Relaxed crystal structures

EuHgSn (P63mc), relaxed in r2SCAN+rVV10:
{"group": "P6_3mc", "cell": {"a": 4.894, "c": 7.797}, "sites": [["Eu", "2a", 0, 0, 0.25], ["Hg", "2b", "1/3", "2/3", 0.0549], ["Sn", "2b", "1/3", "2/3", 0.4661]]}

EuZnSn (P63mc), relaxed in r2SCAN+rVV10:
{"group": "P6_3mc", "cell": {"a": 4.695, "c": 7.667}, "sites": [["Eu", "2a", 0, 0, 0.25], ["Zn", "2b", "1/3", "2/3", 0.0524], ["Sn", "2b", "1/3", "2/3", 0.4757]]}

EuCuSn (P63/mmc), relaxed in r2SCAN+rVV10:
{"group": "P6_3/mmc", "cell": {"a": 4.492, "c": 8.287}, "sites": [["Eu", "2a", 0, 0, 0], ["Cu", "2c", "1/3", "2/3", 0.25], ["Sn", "2d", "1/3", "2/3", 0.75]]}

Eu2CuGaSn2 (P3m1), relaxed in r2SCAN+rVV10:
{"group": "P3m1", "cell": {"a": 4.609, "c": 7.991}, "sites": [["Eu", "1a", 0, 0, 0.25], ["Eu", "1a", 0, 0, 0.7829], ["Cu", "1b", "1/3", "2/3", 0.0354], ["Sn", "1b", "1/3", "2/3", 0.489], ["Ga", "1c", "2/3", "1/3", 0.5942], ["Sn", "1c", "2/3", "1/3", 1.0029]]}

Eu2CuAlSn2 (P3m1), relaxed in r2SCAN+rVV10:
{"group": "P3m1", "cell": {"a": 4.644, "c": 7.837}, "sites": [["Eu", "1a", 0, 0, 0.25], ["Eu", "1a", 0, 0, 0.7835], ["Cu", "1b", "1/3", "2/3", 0.0373], ["Sn", "1b", "1/3", "2/3", 0.488], ["Al", "1c", "2/3", "1/3", 0.5802], ["Sn", "1c", "2/3", "1/3", 0.9966]]}

Eu2AgAlSn2 (P3m1), relaxed in r2SCAN+rVV10:
{"group": "P3m1", "cell": {"a": 4.792, "c": 7.666}, "sites": [["Eu", "1a", 0, 0, 0.25], ["Eu", "1a", 0, 0, 0.7716], ["Ag", "1b", "1/3", "2/3", 0.0431], ["Sn", "1b", "1/3", "2/3", 0.4788], ["Al", "1c", "2/3", "1/3", 0.5762], ["Sn", "1c", "2/3", "1/3", 0.9801]]}

LiEu2GaSn2 (P3m1), relaxed in r2SCAN+rVV10:
{"group": "P3m1", "cell": {"a": 4.787, "c": 7.7}, "sites": [["Eu", "1a", 0, 0, 0.25], ["Eu", "1a", 0, 0, 0.7676], ["Li", "1b", "1/3", "2/3", 0.0396], ["Sn", "1b", "1/3", "2/3", 0.4777], ["Ga", "1c", "2/3", "1/3", 0.5906], ["Sn", "1c", "2/3", "1/3", 0.9903]]}

EuZnSn (Imm2), relaxed in r2SCAN+rVV10:
{"group": "Imm2", "cell": {"a": 4.677, "b": 7.863, "c": 8.021}, "sites": [["Eu", "2a", 0, 0, 0.54], ["Eu", "2b", 0, 0.5, 0.4909], ["Zn", "4d", 0, 0.1742, 0.1876], ["Sn", "4d", 0, 0.2666, 0.8569]]}

Eu2CuZnSn2 (P3m1), relaxed in r2SCAN+rVV10:
{"group": "P3m1", "cell": {"a": 4.592, "c": 7.943}, "sites": [["Eu", "1a", 0, 0, 0.25], ["Eu", "1a", 0, 0, 0.7672], ["Cu", "1b", "1/3", "2/3", 0.0338], ["Sn", "1b", "1/3", "2/3", 0.4912], ["Zn", "1c", "2/3", "1/3", 0.5609], ["Sn", "1c", "2/3", "1/3", 0.9917]]}

Eu2CuZnSn2 (P3m1), relaxed in r2SCAN:
{"group": "P3m1", "cell": {"a": 4.596, "c": 8.146}, "sites": [["Eu", "1a", 0, 0, 0.25], ["Eu", "1a", 0, 0, 0.7679], ["Cu", "1b", "1/3", "2/3", 0.0279], ["Sn", "1b", "1/3", "2/3", 0.4943], ["Zn", "1c", "2/3", "1/3", 0.5567], ["Sn", "1c", "2/3", "1/3", 0.9935]]}
